Relaxed structures from a DFT study of these cases:
- bulk wurtzite AlN; stress-free
- bulk cubic perovskite SrMoO3; stress-free
- a shorted capacitor of wurtzite AlN (0001) between SrO-ended SrMoO3(001) electrodes; 8 cation planes thick, cubic perovskite SrMoO3 strained to fit the film, single domain

They can include metastable forms, forms that only their symmetry keeps from distorting, and reference structures, such as a clean host or a free molecule. Many lattices were held, and may come from another functional. Learned potentials proposed many of the starting structures, and made any amorphous part.

A periodic stack of film and electrode (72 Al, 15 Mo, 72 N, 50 O and 20 Sr atoms), relaxed in r2SCAN+rVV10 with its third lattice vector free:
229
Lattice="0 5.3705 0 -13.953 2.6853 0 2.2801 1.3016 34.9194" pbc="T T T"
Al -7.783 2.647 0.044
Al -4.553 2.641 0.029
Al -1.541 2.695 -0.003
Al -9.258 5.415 0.066
Al -3.07 5.413 0.064
N -10.816 2.675 1.93
N -4.625 2.666 1.945
N -1.518 2.674 1.933
N -12.355 5.345 1.903
N -6.17 5.334 1.924
N 0.028 5.349 1.897
N -7.71 2.664 1.952
N -9.258 5.378 1.974
N -3.073 5.375 1.972
Al -1.501 0.885 2.449
Al -12.378 3.561 2.427
Al 0.046 3.562 2.42
Al -9.273 3.572 2.453
Al -6.166 3.559 2.489
Al -3.063 3.569 2.452
Al -7.705 6.248 2.487
Al -4.629 6.248 2.477
Al -10.83 6.257 2.453
N -1.51 0.88 4.385
N -12.371 3.565 4.377
N -9.267 3.565 4.389
N -6.168 3.566 4.41
N -3.068 3.563 4.387
N 0.038 3.564 4.372
N -10.822 6.252 4.391
N -7.711 6.251 4.408
N -4.625 6.25 4.404
Al -10.823 2.672 4.908
Al -7.723 2.671 4.929
Al -4.612 2.671 4.927
Al -1.511 2.671 4.902
Al -12.372 5.352 4.908
Al -9.273 5.355 4.913
Al -6.168 5.356 4.943
Al -3.06 5.356 4.905
Al 0.038 5.351 4.905
N -10.818 2.671 6.847
N -1.513 2.67 6.843
N -3.06 5.355 6.842
N 0.035 5.352 6.845
N -7.724 2.669 6.856
N -4.612 2.673 6.857
N -12.37 5.354 6.853
N -9.27 5.354 6.85
N -6.17 5.357 6.867
Al -1.513 0.881 7.371
Al -12.37 3.561 7.372
Al -9.273 3.567 7.382
Al -6.171 3.561 7.376
Al -3.057 3.568 7.376
Al 0.032 3.565 7.376
Al -4.608 6.248 7.37
Al -10.817 6.252 7.375
Al -7.726 6.251 7.386
N -1.513 0.882 9.313
N -12.369 3.559 9.306
N -9.271 3.569 9.32
N -6.175 3.558 9.296
N -3.057 3.568 9.316
N 0.029 3.568 9.316
N -4.608 6.245 9.292
N -10.814 6.254 9.316
N -7.727 6.253 9.322
Al -10.82 2.673 9.844
Al -7.721 2.675 9.845
Al -4.619 2.666 9.809
Al -12.369 5.352 9.818
Al -6.162 5.351 9.809
Al -3.062 5.36 9.842
Al 0.034 5.358 9.842
Al -1.513 2.666 9.85
Al -9.272 5.353 9.854
N -4.626 2.665 11.715
N -12.37 5.353 11.73
N -6.159 5.35 11.715
N -10.823 2.677 11.787
N -7.722 2.677 11.789
N -1.51 2.66 11.809
N -9.276 5.347 11.812
N -3.063 5.361 11.786
N 0.036 5.362 11.786
Al -12.37 3.591 12.306
Al -9.274 3.552 12.327
Al -6.146 3.578 12.283
Al -3.097 3.552 12.27
Al 0.062 3.564 12.29
Al -7.688 6.238 12.271
Al -1.513 6.235 12.325
Al -10.849 6.25 12.292
Al -4.64 6.263 12.283
N -3.114 3.542 14.173
N -12.371 3.608 14.236
N -6.127 3.582 14.185
N 0.087 3.565 14.203
N -10.875 6.25 14.204
N -7.672 6.227 14.174
N -4.66 6.268 14.184
N -9.278 3.54 14.347
N -1.509 6.225 14.347
Al -1.514 2.756 14.646
Al -9.272 5.442 14.646
Al -7.61 2.629 14.688
Al -3.178 5.315 14.687
Al -4.643 2.647 14.843
Al -6.144 5.332 14.845
Al 0.12 5.316 14.771
Al -10.908 8.001 14.77
Al -12.371 5.359 14.923
N -1.517 2.705 16.522
Al -9.247 3.584 16.471
N -9.27 5.39 16.521
Al -1.541 6.269 16.473
N -7.695 2.664 16.586
N -3.094 5.35 16.585
N 0.041 5.37 16.73
N -10.83 8.057 16.727
N -4.667 2.639 16.766
N -6.121 5.324 16.767
N -12.371 5.405 16.903
Al -3.05 3.559 17.189
Al -7.738 6.244 17.196
Al -6.253 3.533 17.438
Al -0.113 3.571 17.379
Al -4.536 6.219 17.438
Al -10.675 6.257 17.374
Al -12.371 3.562 17.465
O -0.593 3.529 19.08
O -10.197 6.221 19.074
O -12.376 3.428 19.233
O -6.496 3.454 19.212
O -4.286 6.148 19.21
Sr -9.659 3.324 19.72
Sr -1.109 6.023 19.724
Sr -4.142 3.349 19.975
Sr -12.368 6.025 19.991
Sr -6.631 6.037 19.978
O -2.565 4.732 21.332
O -2.566 2.015 21.378
O -8.205 4.693 21.37
O -8.202 7.411 21.37
Mo -1.188 3.374 21.53
Mo -9.584 6.052 21.506
O 0.18 2.01 21.611
Mo -6.809 3.37 21.582
O -10.952 4.69 21.583
O 0.19 4.721 21.614
Mo -3.961 6.054 21.599
O -10.956 7.405 21.597
Mo -12.36 8.737 21.624
O -5.378 4.701 21.739
O -5.395 7.384 21.743
Sr -9.588 3.346 23.625
O -7.028 3.373 23.588
O -1.366 3.39 23.568
O -9.456 6.029 23.569
O -3.733 6.011 23.575
Sr -1.152 6.074 23.626
O -12.33 8.722 23.635
Sr -3.97 3.361 23.682
Sr -6.825 6.043 23.681
Sr -12.313 6.051 23.665
O -5.38 4.705 25.443
O -5.378 7.388 25.38
O 0.395 2.217 25.573
Mo -6.788 3.365 25.636
O -10.774 4.501 25.617
O 0.018 4.907 25.602
Mo -3.967 6.037 25.606
O -11.148 7.197 25.63
O -2.448 1.887 25.679
Mo -1.174 3.369 25.66
O -8.053 4.83 25.747
Mo -9.565 6.039 25.67
Mo 1.589 6.05 25.676
O -8.29 7.506 25.702
O -2.707 4.566 25.762
O -4.214 6.143 27.517
O -6.602 3.297 27.643
O -1.022 3.324 27.65
O -9.637 6.058 27.636
Sr -9.553 3.361 27.717
Sr -6.707 6.028 27.729
Sr -1.232 6.041 27.721
O 1.552 6.067 27.674
Sr -4.006 3.358 27.757
Sr 1.59 3.371 27.77
O -2.611 4.712 29.307
O -2.602 1.993 29.418
O -8.207 4.64 29.458
O -8.053 7.315 29.546
O -11.022 4.785 29.629
O -5.399 4.788 29.599
O -10.874 7.464 29.597
Mo -6.743 3.367 29.741
Mo -1.208 3.36 29.717
O 0.225 4.672 29.706
Mo -9.536 6.048 29.654
Mo 1.6 6.05 29.747
O 0.148 1.982 29.779
O -5.272 7.454 29.898
Mo -3.922 6.021 29.99
O -1.53 3.464 31.526
O -6.945 3.502 31.577
O 1.712 6.024 31.627
O -9.473 6.056 31.552
N -3.693 5.886 31.698
Sr -6.976 6.105 32.134
Sr -0.942 6.076 32.146
Sr -9.632 8.658 32.209
Sr -3.952 3.198 32.302
Sr 1.955 3.266 32.251
N -2.371 2.179 34.345
N 0.734 2.204 34.327
N -10.098 4.818 34.295
N -11.623 7.495 34.322
N -8.504 7.57 34.33
N -5.405 7.557 34.326
N -6.952 4.936 34.429
N -0.816 4.93 34.423
O -3.892 4.803 34.526
Al -11.665 9.301 34.846
Al -8.512 3.997 34.912
Al -10.055 6.62 34.857
Al -3.888 6.646 34.91
